Relaxed structures from a DFT study of Mn on W's site at the 1/2⟨111⟩ screw dislocation in W (Im-3m)

They can include metastable forms and reference structures, such as a clean host or a free molecule. Learned potentials proposed many of the starting structures, and made any amorphous part.

The defect in the dipole's cell (MnW692, net moment 1.8 μB), relaxed in PBEsol with the first 510 atoms held:
693
Lattice="27.0911 -24.573 1.3645 27.0911 24.573 -1.3645 0 0 8.1959" pbc="T T T"
W 27.739 21.22 -1.048
W 14.846 12.286 -0.56
W 38.057 12.286 -0.622
W 18.725 10.058 -0.394
W 18.725 14.513 -0.394
W 34.188 14.516 -0.444
W 18.73 5.598 -0.292
W 22.596 7.825 -0.271
W 30.321 7.82 -0.297
W 26.46 10.053 -0.285
W 22.595 12.285 -0.315
W 30.324 12.285 -0.341
W 26.46 14.517 -0.285
W 22.596 16.746 -0.27
W 30.321 16.75 -0.297
W 26.457 5.587 -0.202
W 26.457 18.983 -0.201
W 30.312 21.222 -0.164
W 18.73 1.13 -0.056
W 9.648 3.382 -0.082
W 22.593 3.359 -0.137
W 26.447 1.117 -0.048
W 26.448 23.455 -0.047
W 9.663 7.834 0.073
W 18.719 -3.354 0.215
W 14.889 -1.138 0.218
W 13.558 5.616 0.33
W 13.552 10.061 0.293
W 4.501 -1.111 0.377
W 50.966 -1.122 0.412
W 36.767 14.515 0.355
W 14.84 -5.6 0.491
W 8.349 1.134 0.536
W 17.436 7.83 0.506
W 17.432 12.285 0.46
W 32.9 12.285 0.502
W 32.897 16.749 0.546
W 38.052 -10.062 0.614
W 4.494 3.365 0.618
W 21.306 10.056 0.584
W 29.036 10.053 0.603
W 25.172 12.285 0.616
W 21.306 14.514 0.584
W 29.035 14.518 0.603
W 13.577 1.143 0.677
W 17.444 3.369 0.681
W 21.307 5.595 0.679
W 29.031 5.586 0.688
W 25.172 7.822 0.658
W 25.172 16.748 0.659
W 21.307 18.976 0.68
W 29.031 18.985 0.689
W 10.966 -7.831 0.756
W 10.956 -3.378 0.835
W 25.167 3.355 0.781
W 25.166 21.217 0.783
W 21.302 1.125 0.865
W 8.365 5.604 0.854
W 7.092 -5.594 1.009
W 29.011 -3.359 1.044
W 17.446 -1.116 1.026
W 25.157 -1.118 0.955
W 25.147 -18.984 1.107
W 25.147 -5.588 1.108
W 21.292 -3.351 1.072
W 12.257 3.415 1.137
W 12.257 7.837 1.137
W 32.874 -18.973 1.198
W 21.283 -16.751 1.203
W 29.008 -16.746 1.177
W 25.144 -14.517 1.191
W 21.28 -12.286 1.248
W 29.009 -12.286 1.222
W 25.144 -10.054 1.192
W 21.283 -7.821 1.204
W 29.009 -7.825 1.177
W 49.684 -3.36 1.23
W 7.067 -1.116 1.246
W 32.879 -14.514 1.3
W 32.879 -10.059 1.301
W 17.422 -5.593 1.263
W 16.141 10.059 1.327
W 35.477 12.286 1.317
W 16.141 14.512 1.328
W 17.416 -10.056 1.35
W 13.556 -3.378 1.437
W 3.211 1.126 1.408
W 16.149 5.603 1.419
W 35.476 16.746 1.351
W 13.547 -12.287 1.528
W 36.758 -12.287 1.467
W 13.547 -7.831 1.515
W 20.017 7.828 1.501
W 23.884 10.054 1.53
W 31.611 10.053 1.461
W 20.015 12.285 1.454
W 27.748 12.285 1.518
W 23.884 14.516 1.531
W 31.611 14.518 1.461
W 20.017 16.743 1.502
W 10.935 1.141 1.594
W 7.069 3.37 1.591
W 23.882 5.591 1.617
W 27.747 7.82 1.56
W 27.747 16.75 1.561
W 23.882 18.98 1.618
W 31.605 18.983 1.552
W 40.643 -10.062 1.658
W 16.163 1.133 1.737
W 20.019 3.365 1.655
W 27.739 3.351 1.683
W 27.739 21.22 1.684
W 9.673 -5.6 1.781
W 23.876 1.121 1.778
W 27.728 -23.452 1.859
W 20.012 -1.111 1.896
W 27.729 -1.121 1.861
W 10.956 5.617 1.943
W 23.865 -21.221 1.955
W 27.721 -18.98 2.021
W 27.722 -5.591 2.021
W 23.865 -3.352 1.955
W 23.857 -16.751 2.078
W 31.587 -16.744 2.137
W 27.72 -14.516 2.108
W 23.856 -12.286 2.12
W 27.72 -10.055 2.108
W 23.857 -7.821 2.079
W 31.587 -7.828 2.138
W 19.999 -5.588 2.088
W 5.793 -3.355 2.058
W 16.145 -3.365 2.138
W 9.624 -1.138 2.056
W 38.057 12.286 2.11
W 19.993 -14.518 2.177
W 31.589 -12.286 2.185
W 19.993 -10.054 2.177
W 1.929 -1.114 2.218
W 14.85 7.834 2.201
W 14.846 12.286 2.172
W 35.463 -14.513 2.311
W 16.127 -12.286 2.321
W 35.463 -10.06 2.311
W 16.128 -7.826 2.288
W 5.783 1.13 2.329
W 52.247 1.117 2.321
W 18.725 10.058 2.338
W 18.725 14.513 2.338
W 34.188 14.516 2.288
W 14.865 3.382 2.354
W 18.73 5.598 2.44
W 30.321 7.82 2.435
W 26.46 10.053 2.447
W 22.595 12.285 2.417
W 30.324 12.285 2.391
W 26.46 14.517 2.447
W 30.321 16.75 2.435
W 39.348 -12.287 2.501
W 12.256 -10.059 2.502
W 12.257 -5.603 2.502
W 12.258 -1.144 2.499
W 26.457 5.587 2.53
W 22.596 7.825 2.461
W 22.596 16.746 2.462
W 26.457 18.983 2.531
W 9.648 3.382 2.65
W 22.593 3.359 2.595
W 30.312 21.222 2.568
W 18.73 1.13 2.676
W 26.447 1.117 2.684
W 26.448 23.455 2.685
W 22.584 -1.114 2.787
W 9.663 7.834 2.805
W 26.437 -21.217 2.856
W 8.368 -3.366 2.867
W 18.719 -3.354 2.947
W 26.438 -3.355 2.857
W 22.573 -18.986 2.95
W 30.297 -18.976 2.959
W 26.432 -16.749 2.979
W 22.568 -14.518 3.035
W 26.432 -12.285 3.023
W 22.568 -10.053 3.035
W 26.432 -7.823 2.98
W 22.573 -5.587 2.95
W 30.297 -5.596 2.959
W 14.889 -1.138 2.95
W 13.552 10.061 3.025
W 34.168 -16.743 3.132
W 30.298 -14.515 3.054
W 18.704 -12.286 3.137
W 30.298 -10.057 3.055
W 18.707 -7.823 3.093
W 4.501 -1.111 3.109
W 50.966 -1.122 3.144
W 13.558 5.616 3.062
W 36.767 14.515 3.087
W 34.172 -12.286 3.178
W 14.84 -5.6 3.223
W 17.436 7.83 3.238
W 17.432 12.285 3.192
W 32.9 12.285 3.234
W 38.052 -14.512 3.345
W 14.837 -10.058 3.283
W 38.052 -10.062 3.346
W 8.349 1.134 3.268
W 21.306 10.056 3.316
W 29.036 10.053 3.335
W 25.172 12.285 3.348
W 21.306 14.514 3.316
W 29.035 14.518 3.335
W 32.897 16.749 3.278
W 13.577 1.143 3.409
W 4.494 3.365 3.35
W 17.444 3.369 3.413
W 21.307 5.595 3.411
W 29.031 5.586 3.42
W 25.172 7.822 3.39
W 25.172 16.748 3.391
W 21.307 18.976 3.412
W 29.031 18.985 3.421
W 10.966 -7.831 3.488
W 25.167 3.355 3.513
W 25.166 21.217 3.515
W 10.956 -3.378 3.567
W 21.302 1.125 3.597
W 8.365 5.604 3.586
W 7.092 -5.594 3.741
W 25.157 -1.118 3.687
W 29.011 -21.213 3.774
W 25.147 -18.984 3.839
W 25.147 -5.588 3.84
W 21.292 -3.351 3.804
W 29.011 -3.359 3.776
W 17.446 -1.116 3.758
W 32.874 -18.973 3.93
W 21.283 -16.751 3.935
W 29.008 -16.746 3.909
W 25.144 -14.517 3.923
W 25.144 -10.054 3.924
W 21.283 -7.821 3.936
W 29.009 -7.825 3.909
W 12.257 3.415 3.869
W 12.257 7.837 3.869
W 32.879 -14.514 4.032
W 21.28 -12.286 3.98
W 29.009 -12.286 3.954
W 32.879 -10.059 4.033
W 17.422 -5.593 3.995
W 49.684 -3.36 3.962
W 7.067 -1.116 3.978
W 35.477 12.286 4.049
W 17.416 -10.056 4.082
W 3.211 1.126 4.14
W 16.141 10.059 4.059
W 16.141 14.512 4.06
W 35.476 16.746 4.083
W 36.758 -12.287 4.199
W 13.547 -7.831 4.247
W 13.556 -3.378 4.169
W 16.149 5.603 4.151
W 20.017 7.828 4.233
W 31.611 10.053 4.193
W 20.015 12.285 4.186
W 31.611 14.518 4.193
W 20.017 16.743 4.234
W 13.547 -12.287 4.26
W 10.935 1.141 4.326
W 7.069 3.37 4.323
W 23.882 5.591 4.349
W 27.747 7.82 4.292
W 23.884 10.054 4.262
W 27.748 12.285 4.25
W 23.884 14.516 4.263
W 27.747 16.75 4.293
W 31.605 18.983 4.283
W 40.643 -10.062 4.39
W 20.019 3.365 4.387
W 27.739 3.351 4.415
W 23.882 18.98 4.35
W 27.739 21.22 4.416
W 9.673 -5.6 4.513
W 16.163 1.133 4.469
W 23.876 1.121 4.51
W 27.728 -23.452 4.591
W 20.012 -1.111 4.628
W 27.729 -1.121 4.593
W 23.865 -21.221 4.687
W 23.865 -3.352 4.687
W 10.956 5.617 4.675
W 27.721 -18.98 4.753
W 23.857 -16.751 4.81
W 27.72 -14.516 4.84
W 27.72 -10.055 4.84
W 23.857 -7.821 4.811
W 19.999 -5.588 4.82
W 27.722 -5.591 4.753
W 5.793 -3.355 4.79
W 9.624 -1.138 4.788
W 38.057 12.286 4.842
W 31.587 -16.744 4.869
W 19.993 -14.518 4.909
W 23.856 -12.286 4.852
W 31.589 -12.286 4.917
W 19.993 -10.054 4.909
W 31.587 -7.828 4.87
W 16.145 -3.365 4.87
W 14.85 7.834 4.933
W 14.846 12.286 4.904
W 35.463 -14.513 5.043
W 35.463 -10.06 5.043
W 16.128 -7.827 5.02
W 1.929 -1.114 4.95
W 34.188 14.516 5.02
W 16.127 -12.286 5.053
W 5.783 1.13 5.061
W 52.247 1.117 5.053
W 14.865 3.382 5.086
W 18.725 10.058 5.07
W 22.595 12.285 5.149
W 30.324 12.285 5.123
W 18.725 14.513 5.07
W 39.348 -12.287 5.233
W 12.256 -10.059 5.234
W 12.257 -5.603 5.234
W 12.258 -1.144 5.231
W 18.73 5.598 5.172
W 22.596 7.825 5.193
W 30.321 7.82 5.167
W 26.46 10.053 5.179
W 26.46 14.517 5.179
W 22.596 16.746 5.194
W 30.321 16.75 5.167
W 22.593 3.359 5.327
W 26.457 5.587 5.262
W 26.457 18.983 5.263
W 30.312 21.222 5.3
W 18.73 1.13 5.408
W 26.447 1.117 5.416
W 9.648 3.382 5.382
W 26.448 23.455 5.417
W 22.584 -1.114 5.519
W 9.663 7.834 5.537
W 26.437 -21.217 5.588
W 8.368 -3.366 5.599
W 26.438 -3.355 5.589
W 22.573 -18.986 5.682
W 30.297 -18.976 5.691
W 26.432 -16.749 5.711
W 26.432 -7.823 5.712
W 22.573 -5.587 5.682
W 30.297 -5.596 5.691
W 18.719 -3.354 5.679
W 14.889 -1.138 5.682
W 22.568 -14.518 5.767
W 30.298 -14.515 5.786
W 26.432 -12.285 5.755
W 22.568 -10.053 5.767
W 30.298 -10.057 5.786
W 18.707 -7.823 5.825
W 4.501 -1.111 5.841
W 13.558 5.616 5.794
W 13.552 10.061 5.757
W 36.767 14.515 5.819
W 34.168 -16.743 5.864
W 18.704 -12.286 5.869
W 34.172 -12.286 5.91
W 50.966 -1.122 5.876
W 17.432 12.285 5.924
W 14.837 -10.058 6.015
W 14.84 -5.6 5.955
W 8.349 1.134 6
W 17.436 7.83 5.97
W 21.306 10.056 6.048
W 32.9 12.285 5.966
W 21.306 14.514 6.048
W 32.897 16.749 6.01
W 38.052 -14.512 6.077
W 38.052 -10.062 6.078
W 13.577 1.143 6.141
W 4.494 3.365 6.082
W 17.444 3.369 6.145
W 21.307 5.595 6.143
W 25.172 7.822 6.122
W 29.036 10.053 6.067
W 25.172 12.285 6.08
W 29.035 14.518 6.067
W 25.172 16.748 6.123
W 21.307 18.976 6.144
W 10.966 -7.831 6.22
W 25.167 3.355 6.245
W 29.031 5.586 6.152
W 29.031 18.985 6.153
W 25.166 21.217 6.247
W 10.956 -3.378 6.299
W 21.302 1.125 6.329
W 8.365 5.604 6.318
W 25.157 -1.118 6.419
W 29.011 -21.213 6.506
W 7.092 -5.594 6.473
W 21.292 -3.351 6.536
W 29.011 -3.359 6.508
W 17.446 -1.116 6.49
W 25.147 -18.984 6.571
W 29.008 -16.746 6.641
W 29.009 -7.825 6.641
W 25.147 -5.588 6.572
W 12.257 3.415 6.601
W 12.257 7.837 6.601
W 32.874 -18.973 6.662
W 21.283 -16.751 6.667
W 25.144 -14.517 6.655
W 21.28 -12.286 6.712
W 29.009 -12.286 6.686
W 25.144 -10.054 6.655
W 21.283 -7.821 6.668
W 17.422 -5.593 6.727
W 49.684 -3.36 6.693
W 7.067 -1.116 6.71
W 32.879 -14.514 6.764
W 17.416 -10.056 6.814
W 32.879 -10.059 6.765
W 16.141 10.059 6.791
W 35.477 12.286 6.781
W 16.141 14.512 6.792
W 35.476 16.746 6.815
W 36.758 -12.287 6.931
W 13.556 -3.378 6.901
W 3.211 1.126 6.872
W 16.149 5.603 6.883
W 31.611 10.053 6.925
W 20.015 12.285 6.918
W 31.611 14.518 6.926
W 13.547 -12.287 6.992
W 13.547 -7.831 6.979
W 20.017 7.828 6.965
W 27.747 7.82 7.024
W 23.884 10.054 6.994
W 27.748 12.285 6.982
W 23.884 14.516 6.995
W 20.017 16.743 6.966
W 27.747 16.75 7.025
W 31.605 18.983 7.016
W 40.643 -10.062 7.122
W 10.935 1.141 7.058
W 7.069 3.37 7.055
W 20.019 3.365 7.119
W 27.739 3.351 7.147
W 23.882 5.591 7.081
W 23.882 18.98 7.082
W 9.673 -5.6 7.245
W 16.163 1.133 7.201
W 23.876 1.121 7.242
W 27.728 -23.452 7.323
W 27.729 -1.121 7.325
W 23.865 -21.221 7.419
W 23.865 -3.352 7.419
W 20.012 -1.111 7.36
W 10.956 5.617 7.407
W 27.721 -18.98 7.485
W 23.857 -16.751 7.542
W 23.857 -7.821 7.543
W 27.722 -5.591 7.485
W 5.793 -3.355 7.522
W 9.624 -1.138 7.52
W 31.587 -16.744 7.601
W 19.993 -14.518 7.641
W 27.72 -14.516 7.572
W 23.856 -12.286 7.584
W 31.589 -12.286 7.649
W 19.993 -10.054 7.641
W 27.72 -10.055 7.572
W 31.587 -7.828 7.602
W 19.999 -5.588 7.552
W 16.145 -3.365 7.602
W 1.929 -1.114 7.682
W 14.85 7.834 7.665
W 35.463 -14.513 7.775
W 16.127 -12.286 7.785
W 35.463 -10.06 7.775
W 16.128 -7.827 7.752
W 5.783 1.13 7.793
W 52.247 1.117 7.785
W 14.865 3.382 7.819
W 39.348 -12.287 7.966
W 12.256 -10.059 7.966
W 12.257 -5.603 7.966
W 12.258 -1.144 7.963
W 26.437 -21.217 8.32
W 8.368 -3.366 8.331
W 26.438 -3.355 8.321
W 22.584 -1.114 8.251
W 22.573 -18.986 8.414
W 30.297 -18.976 8.423
W 26.432 -16.749 8.443
W 26.432 -7.823 8.444
W 22.573 -5.587 8.414
W 30.297 -5.596 8.423
W 22.568 -14.518 8.499
W 30.298 -14.515 8.518
W 26.432 -12.285 8.487
W 22.568 -10.053 8.499
W 30.298 -10.057 8.519
W 34.168 -16.743 8.596
W 18.704 -12.286 8.601
W 34.172 -12.286 8.642
W 18.707 -7.823 8.557
W 14.837 -10.058 8.748
W 38.052 -14.512 8.809
W 29.011 -21.213 9.238
W 34.189 10.054 -0.443
W 30.314 3.35 -0.162
W 44.51 5.589 -0.107
W 40.64 3.345 0.064
W 40.637 7.823 0.15
W 34.165 -3.366 0.231
W 38.057 -1.092 0.239
W 47.108 -3.365 0.288
W 43.25 -1.127 0.363
W 36.77 5.587 0.423
W 36.768 10.055 0.357
W 47.101 1.11 0.526
W 32.899 7.82 0.548
W 38.048 -5.608 0.579
W 36.757 1.137 0.73
W 32.889 3.351 0.7
W 47.089 5.588 0.72
W 41.94 -7.832 0.834
W 43.233 3.357 0.757
W 29.021 1.113 0.854
W 43.217 7.823 0.921
W 41.947 -3.366 0.987
W 32.879 -1.13 0.969
W 45.819 -5.6 1.072
Mn 39.342 1.169 1.145
W 39.348 5.592 1.137
W 39.348 10.055 1.137
W 32.876 -5.598 1.201
W 36.748 -3.365 1.286
W 45.816 -1.13 1.304
W 17.415 -14.518 1.35
W 36.755 -7.831 1.439
W 49.674 1.113 1.42
W 35.478 7.822 1.354
W 41.936 1.136 1.54
W 35.463 3.358 1.516
W 45.807 3.351 1.575
W 31.607 5.586 1.554
W 40.647 -5.609 1.694
W 31.594 1.11 1.748
W 44.526 -7.83 1.87
W 35.446 -1.126 1.91
W 41.926 5.587 1.852
W 41.927 10.055 1.918
W 31.587 -3.364 1.986
W 44.53 -3.367 2.043
W 40.639 -1.09 2.033
W 38.059 7.823 2.125
W 35.458 -5.599 2.222
W 48.392 -1.127 2.229
W 38.055 3.346 2.21
W 34.189 10.054 2.289
W 44.523 1.114 2.378
W 48.381 3.35 2.436
W 34.185 5.588 2.381
W 39.348 -7.835 2.502
W 39.35 -3.4 2.503
W 34.158 1.115 2.625
W 30.313 3.35 2.57
W 44.51 5.59 2.624
W 43.236 -5.599 2.783
W 30.304 -1.126 2.777
W 40.638 3.354 2.783
W 40.637 7.824 2.882
W 34.164 -3.367 2.961
W 47.108 -3.365 3.019
W 38.026 -1.128 2.967
W 18.706 -16.752 3.091
W 34.169 -7.829 3.135
W 43.24 -1.13 3.085
W 36.768 10.055 3.089
W 36.766 5.593 3.154
W 38.048 -5.609 3.309
W 47.099 1.11 3.256
W 32.899 7.821 3.28
W 32.885 3.352 3.432
W 36.701 1.132 3.46
W 43.233 3.36 3.489
W 47.089 5.588 3.452
W 41.94 -7.833 3.566
W 29.021 1.113 3.586
W 41.949 -3.373 3.713
W 32.876 -1.131 3.701
W 43.217 7.822 3.652
W 45.819 -5.599 3.804
W 39.344 1.14 3.836
W 32.876 -5.598 3.933
W 39.346 5.589 3.867
W 39.348 10.056 3.869
W 36.741 -3.377 4.02
W 45.818 -1.131 4.034
W 17.415 -14.518 4.082
W 35.479 7.821 4.086
W 36.755 -7.832 4.171
W 49.674 1.113 4.152
W 35.459 3.362 4.248
W 41.973 1.13 4.279
W 45.807 3.352 4.306
W 31.606 5.587 4.286
W 40.648 -5.614 4.428
W 31.594 1.11 4.481
W 44.525 -7.83 4.602
W 35.44 -1.136 4.649
W 41.926 5.588 4.583
W 31.587 -3.365 4.718
W 41.927 10.054 4.65
W 44.53 -3.368 4.774
W 40.668 -1.134 4.776
W 38.049 3.364 4.945
W 38.059 7.824 4.858
W 35.458 -5.6 4.955
W 48.391 -1.127 4.961
W 34.189 10.054 5.021
W 44.536 1.112 5.107
W 34.184 5.59 5.115
W 39.347 -7.836 5.234
W 39.347 -3.41 5.234
W 48.382 3.35 5.168
W 30.314 3.35 5.303
W 34.16 1.112 5.362
W 44.511 5.591 5.356
W 43.237 -5.601 5.514
W 30.304 -1.126 5.509
W 40.647 3.364 5.525
W 40.637 7.824 5.612
W 34.165 -3.368 5.696
W 38.029 -1.136 5.692
W 18.705 -16.751 5.823
W 47.108 -3.366 5.751
W 43.256 -1.137 5.82
W 36.768 10.054 5.82
W 34.17 -7.829 5.867
W 36.769 5.588 5.888
W 38.047 -5.613 6.041
W 47.102 1.11 5.989
W 32.899 7.821 6.012
W 36.724 1.13 6.187
W 32.888 3.352 6.164
W 43.237 3.362 6.221
W 47.089 5.588 6.184
W 41.94 -7.832 6.298
W 29.022 1.113 6.318
W 41.954 -3.377 6.45
W 32.878 -1.131 6.435
W 43.217 7.821 6.385
W 45.819 -5.599 6.536
W 39.35 1.138 6.645
W 39.35 5.589 6.604
W 39.348 10.056 6.602
W 32.876 -5.598 6.665
W 17.415 -14.518 6.814
W 36.746 -3.373 6.757
W 45.819 -1.131 6.768
W 35.479 7.821 6.818
W 36.755 -7.832 6.903
W 49.674 1.113 6.884
W 41.996 1.132 7.006
W 35.462 3.36 6.98
W 45.81 3.352 7.038
W 31.607 5.587 7.019
W 40.647 -5.61 7.16
W 31.596 1.11 7.214
W 44.526 -7.83 7.334
W 41.93 5.593 7.316
W 35.455 -1.129 7.383
W 41.928 10.055 7.382
W 31.587 -3.365 7.451
W 44.532 -3.368 7.509
W 40.671 -1.126 7.502
W 38.059 7.824 7.589
W 35.459 -5.598 7.687
W 48.392 -1.127 7.693
W 38.057 3.354 7.688
W 44.538 1.115 7.844
W 34.185 5.589 7.846
W 48.382 3.35 7.9
W 39.347 -7.835 7.966
W 39.345 -3.4 7.965
W 34.172 1.114 8.092
W 43.236 -5.6 8.248
W 30.304 -1.126 8.241
W 18.706 -16.751 8.555
W 34.169 -7.829 8.599
